Relaxed surfaces of La2Mo2O7 (Pnnm)

Miller indices refer to the conventional cell with roughly a = 6.0 Å, b = 12.2 Å, c = 3.9 Å. A slab's termination, or an adsorbate's site, needn't be the most stable one. Unless it was free, the lattice is the bulk crystal's, which may come from another functional.

A (010) slab with H2O added as an adsorbate (H2La8Mo8O29), relaxed in r2SCAN+U with the first 16 atoms held:
47
Lattice="6.0405 0 0 0 7.8585 0 0 0 26.8371" pbc="T T F"
O 2.565 1.969 6.518
O 2.483 5.843 6.529
La 3.755 3.868 7.17
La 3.719 0.037 7.288
O 5.348 2.057 7.646
O 5.368 5.821 7.69
O 1.237 0.033 7.993
Mo 1.275 5.885 8.033
Mo 1.228 1.952 8.121
O 1.669 3.874 8.373
O 2.989 1.63 9.076
O 2.952 6.237 9.094
O 4.411 3.925 9.633
Mo 4.804 1.961 9.815
Mo 4.792 5.896 9.807
O 4.841 7.857 9.796
O 0.667 5.807 10.168
O 0.655 2.032 10.291
La 2.181 0.001 10.887
La 2.185 3.927 10.923
O 3.733 1.963 11.609
O 3.706 5.895 11.598
O 0.682 3.966 12.745
O 0.701 7.82 12.711
La 5.219 1.979 13.434
La 5.188 5.906 13.426
O 3.664 3.966 14.05
O 3.665 7.811 14.138
Mo 1.758 0 14.509
O 1.739 1.968 14.509
Mo 1.771 3.934 14.53
O 1.374 5.895 14.72
O 5.946 0.316 15.221
O 6.003 3.628 15.305
O 4.648 5.846 15.931
Mo 4.214 3.928 16.213
Mo 4.268 0.003 16.287
O 4.261 2.007 16.363
O 2.318 7.813 16.632
O 2.298 4.013 16.692
La 0.716 1.977 17.057
La 0.698 5.843 17.154
O 5.459 7.787 17.793
O 5.473 4.028 17.872
H 5.756 3.112 19.166
O 0.219 2.348 19.598
H 5.6 1.695 19.855

A (010) slab with H2O added as an adsorbate (H2La8Mo8O29), relaxed in r2SCAN+U with the first 16 atoms held:
47
Lattice="6.0405 0 0 0 7.8585 0 0 0 26.8371" pbc="T T F"
O 2.565 1.969 6.518
O 2.483 5.843 6.529
La 3.755 3.868 7.17
La 3.719 0.037 7.288
O 5.348 2.057 7.646
O 5.368 5.821 7.69
O 1.237 0.033 7.993
Mo 1.275 5.885 8.033
Mo 1.228 1.952 8.121
O 1.669 3.874 8.373
O 2.989 1.63 9.076
O 2.952 6.237 9.094
O 4.411 3.925 9.633
Mo 4.804 1.961 9.815
Mo 4.792 5.896 9.807
O 4.841 7.857 9.796
O 0.668 5.808 10.167
O 0.656 2.032 10.285
La 2.176 0.001 10.886
La 2.183 3.927 10.923
O 3.728 1.962 11.611
O 3.712 5.896 11.599
O 0.674 3.96 12.739
O 0.689 7.827 12.706
La 5.188 1.973 13.449
La 5.179 5.9 13.436
O 3.634 3.982 14.033
O 3.635 7.794 14.125
O 1.669 1.967 14.546
Mo 1.748 3.938 14.527
Mo 1.736 7.852 14.504
O 1.382 5.893 14.698
O 5.917 0.233 15.207
O 5.969 3.697 15.28
O 4.605 5.837 16.006
O 4.26 1.998 16.177
Mo 4.173 3.921 16.194
Mo 4.236 7.851 16.274
O 2.289 7.805 16.64
O 2.265 3.992 16.703
La 0.63 2.002 17.018
La 0.693 5.866 17.169
O 5.421 7.849 17.789
O 5.448 3.859 17.86
H 5.815 4.608 19.245
O 0.36 5.279 19.726
H 5.818 5.859 20.225

A (010) slab with H2O added as an adsorbate (H2La8Mo8O29), relaxed in r2SCAN+U with the first 16 atoms held:
47
Lattice="6.0405 0 0 0 7.8585 0 0 0 26.8371" pbc="T T F"
O 2.565 1.969 6.518
O 2.483 5.843 6.529
La 3.755 3.868 7.17
La 3.719 0.037 7.288
O 5.348 2.057 7.646
O 5.368 5.821 7.69
O 1.237 0.033 7.993
Mo 1.275 5.885 8.033
Mo 1.228 1.952 8.121
O 1.669 3.874 8.373
O 2.989 1.63 9.076
O 2.952 6.237 9.094
O 4.411 3.925 9.633
Mo 4.804 1.961 9.815
Mo 4.792 5.896 9.807
O 4.841 7.857 9.796
O 0.668 5.803 10.173
O 0.657 2.035 10.282
La 2.178 0.003 10.877
La 2.179 3.924 10.933
O 3.734 1.964 11.61
O 3.702 5.893 11.594
O 0.68 7.846 12.681
O 0.658 3.933 12.761
La 5.175 5.92 13.417
La 5.195 1.971 13.451
O 3.643 3.955 14.022
O 3.632 7.826 14.097
Mo 1.729 0.009 14.478
O 1.659 1.969 14.551
Mo 1.733 3.921 14.554
O 1.406 5.895 14.662
O 5.913 0.182 15.177
O 5.997 3.756 15.394
O 4.57 5.844 15.939
Mo 4.135 3.909 16.13
Mo 4.237 0.004 16.25
O 4.23 2.008 16.216
O 2.278 7.769 16.6
O 2.258 4.069 16.683
La 0.682 5.914 17.049
La 0.805 1.94 17.226
O 5.42 7.779 17.752
O 5.282 3.994 17.972
H 4.815 3.85 18.8
O 1.595 2.027 19.231
H 1.944 1.983 20.121

A (010) slab with H2O added as an adsorbate (H2La8Mo8O29), relaxed in r2SCAN+U with the first 16 atoms held:
47
Lattice="6.0405 0 0 0 7.8585 0 0 0 26.8371" pbc="T T F"
O 2.565 1.969 6.518
O 2.483 5.843 6.529
La 3.755 3.868 7.17
La 3.719 0.037 7.288
O 5.348 2.057 7.646
O 5.368 5.821 7.69
O 1.237 0.033 7.993
Mo 1.275 5.885 8.033
Mo 1.228 1.952 8.121
O 1.669 3.874 8.373
O 2.989 1.63 9.076
O 2.952 6.237 9.094
O 4.411 3.925 9.633
Mo 4.804 1.961 9.815
Mo 4.792 5.896 9.807
O 4.841 7.857 9.796
O 0.669 5.804 10.178
O 0.658 2.035 10.281
La 2.175 0.003 10.876
La 2.176 3.924 10.931
O 3.736 1.96 11.608
O 3.703 5.886 11.587
O 0.684 7.85 12.686
O 0.66 3.927 12.761
La 5.197 1.973 13.446
La 5.183 5.922 13.414
O 3.674 3.966 14.027
O 3.661 7.807 14.097
Mo 1.749 0.017 14.474
O 1.741 1.971 14.521
Mo 1.752 3.923 14.544
O 1.43 5.895 14.646
O 5.942 0.226 15.179
O 6.034 3.713 15.399
O 4.63 5.843 15.936
Mo 4.18 3.898 16.135
O 4.215 2.004 16.245
Mo 4.275 0 16.252
O 2.314 7.762 16.589
O 2.298 4.088 16.669
La 0.73 5.909 17.048
La 0.861 1.93 17.232
O 5.461 7.779 17.752
O 5.339 3.975 17.967
H 4.863 3.832 18.789
O 1.704 2.035 19.217
H 2.086 1.969 20.091

A (010) slab with NH3 added as an adsorbate (H3La8Mo8NO28), relaxed in r2SCAN+U with the first 16 atoms held:
48
Lattice="6.0405 0 0 0 7.8585 0 0 0 26.8371" pbc="T T F"
O 2.565 1.969 6.518
O 2.483 5.843 6.529
La 3.755 3.868 7.17
La 3.719 0.037 7.288
O 5.348 2.057 7.646
O 5.368 5.821 7.69
O 1.237 0.033 7.993
Mo 1.275 5.885 8.033
Mo 1.228 1.952 8.121
O 1.669 3.874 8.373
O 2.989 1.63 9.076
O 2.952 6.237 9.094
O 4.411 3.925 9.633
Mo 4.804 1.961 9.815
Mo 4.792 5.896 9.807
O 4.841 7.857 9.796
O 0.669 5.808 10.164
O 0.656 2.028 10.289
La 2.182 3.927 10.925
La 2.171 7.856 10.887
O 3.726 1.958 11.607
O 3.709 5.896 11.598
O 0.67 3.97 12.731
O 0.682 7.802 12.712
La 5.189 1.962 13.434
La 5.169 5.894 13.442
O 3.624 3.971 14.023
O 3.631 7.798 14.133
O 1.675 1.96 14.51
Mo 1.74 3.925 14.521
Mo 1.727 7.844 14.516
O 1.365 5.885 14.743
O 5.915 0.264 15.224
O 5.953 3.657 15.259
O 4.57 5.838 15.984
O 4.253 1.993 16.25
Mo 4.177 3.924 16.183
Mo 4.229 7.846 16.282
O 2.283 7.839 16.64
O 2.259 3.946 16.685
La 0.603 2.002 17.017
La 0.711 5.826 17.203
O 5.459 3.944 17.842
O 5.39 7.799 17.822
H 3.408 5.078 18.799
N 2.763 5.794 19.139
H 3.3 6.658 19.097
H 2.615 5.596 20.123

A (010) slab with NH3 added as an adsorbate (H3La8Mo8NO28), relaxed in r2SCAN+U with the first 16 atoms held:
48
Lattice="6.0405 0 0 0 7.8585 0 0 0 26.8371" pbc="T T F"
O 2.565 1.969 6.518
O 2.483 5.843 6.529
La 3.755 3.868 7.17
La 3.719 0.037 7.288
O 5.348 2.057 7.646
O 5.368 5.821 7.69
O 1.237 0.033 7.993
Mo 1.275 5.885 8.033
Mo 1.228 1.952 8.121
O 1.669 3.874 8.373
O 2.989 1.63 9.076
O 2.952 6.237 9.094
O 4.411 3.925 9.633
Mo 4.804 1.961 9.815
Mo 4.792 5.896 9.807
O 4.841 7.857 9.796
O 0.669 5.809 10.175
O 0.657 2.03 10.287
La 2.173 0.001 10.885
La 2.181 3.925 10.92
O 3.732 1.957 11.606
O 3.706 5.891 11.589
O 0.686 3.943 12.741
O 0.699 7.837 12.723
La 5.213 1.97 13.428
La 5.188 5.9 13.419
O 3.671 3.98 14.036
O 3.677 7.791 14.135
Mo 1.763 0.004 14.519
O 1.794 1.966 14.536
Mo 1.777 3.931 14.524
O 1.384 5.892 14.694
O 5.963 0.327 15.238
O 6.009 3.615 15.279
O 4.665 5.842 15.941
Mo 4.237 3.905 16.191
O 4.223 1.998 16.339
Mo 4.282 7.854 16.28
O 2.337 7.761 16.632
O 2.317 4.058 16.681
La 0.732 2.006 17.095
La 0.697 5.832 17.137
O 5.531 3.931 17.841
O 5.443 7.818 17.823
H 3.321 2.788 18.799
H 3.279 1.191 18.952
N 2.71 2.024 19.086
H 2.564 2.123 20.084

A (010) slab with NH3 added as an adsorbate (H3La8Mo8NO28), relaxed in r2SCAN+U with the first 16 atoms held:
48
Lattice="6.0405 0 0 0 7.8585 0 0 0 26.8371" pbc="T T F"
O 2.565 1.969 6.518
O 2.483 5.843 6.529
La 3.755 3.868 7.17
La 3.719 0.037 7.288
O 5.348 2.057 7.646
O 5.368 5.821 7.69
O 1.237 0.033 7.993
Mo 1.275 5.885 8.033
Mo 1.228 1.952 8.121
O 1.669 3.874 8.373
O 2.989 1.63 9.076
O 2.952 6.237 9.094
O 4.411 3.925 9.633
Mo 4.804 1.961 9.815
Mo 4.792 5.896 9.807
O 4.841 7.857 9.796
O 0.67 5.809 10.168
O 0.657 2.029 10.293
La 2.18 3.929 10.921
La 2.172 7.856 10.885
O 3.728 1.957 11.603
O 3.709 5.891 11.592
O 0.679 3.973 12.734
O 0.694 7.801 12.719
La 5.204 1.965 13.423
La 5.185 5.897 13.434
O 3.661 3.978 14.037
O 3.671 7.792 14.134
O 1.765 1.962 14.481
Mo 1.767 3.928 14.516
Mo 1.757 7.855 14.513
O 1.398 5.889 14.739
O 5.956 0.322 15.228
O 5.991 3.605 15.258
O 4.634 5.843 15.968
Mo 4.228 3.927 16.192
O 4.265 1.997 16.316
Mo 4.271 7.851 16.277
O 2.324 7.852 16.627
O 2.301 3.956 16.67
La 0.654 1.998 17.023
La 0.778 5.834 17.215
O 5.523 3.964 17.836
O 5.441 7.777 17.818
H 3.483 5.036 18.88
H 3.48 6.642 18.979
N 2.889 5.827 19.132
H 2.745 5.765 20.134
